Relaxed crystal structures

La2MgRhO6 (P21/c), relaxed in r2SCAN:
{"group": "P2_1/c", "cell": {"a": 5.583, "b": 5.622, "c": 9.594, "beta": 125.21}, "sites": [["La", "4e", 0.2393, 0.0389, 0.7487], ["Mg", "2a", 0, 0, 0], ["Rh", "2d", 0.5, 0, 0.5], ["O", "4e", 0.1672, 0.2113, 0.4549], ["O", "4e", 0.2532, 0.7176, 0.459], ["O", "4e", 0.3319, 0.0162, 0.2538]]}

LaCo4B (P6/mmm), relaxed in PBEsol:
{"group": "P6/mmm", "cell": {"a": 5.058, "c": 6.734}, "sites": [["La", "1a", 0, 0, 0], ["La", "1b", 0, 0, 0.5], ["Co", "2c", "1/3", "2/3", 0], ["Co", "6i", 0.5, 0, 0.2895], ["B", "2d", "1/3", "2/3", 0.5]]}

LaIrO4 (P21/c), relaxed in r2SCAN:
{"group": "P2_1/c", "cell": {"a": 5.976, "b": 10.026, "c": 5.692, "beta": 103.4}, "sites": [["La", "4e", 0.534, 0.8937, 0.2534], ["Ir", "4e", 0.1163, 0.1233, 0.1378], ["O", "4e", 0.1914, 0.9747, 0.937], ["O", "4e", 0.0428, 0.2617, 0.3603], ["O", "4e", 0.4482, 0.1686, 0.1783], ["O", "4e", 0.2272, 1.0057, 0.399]]}
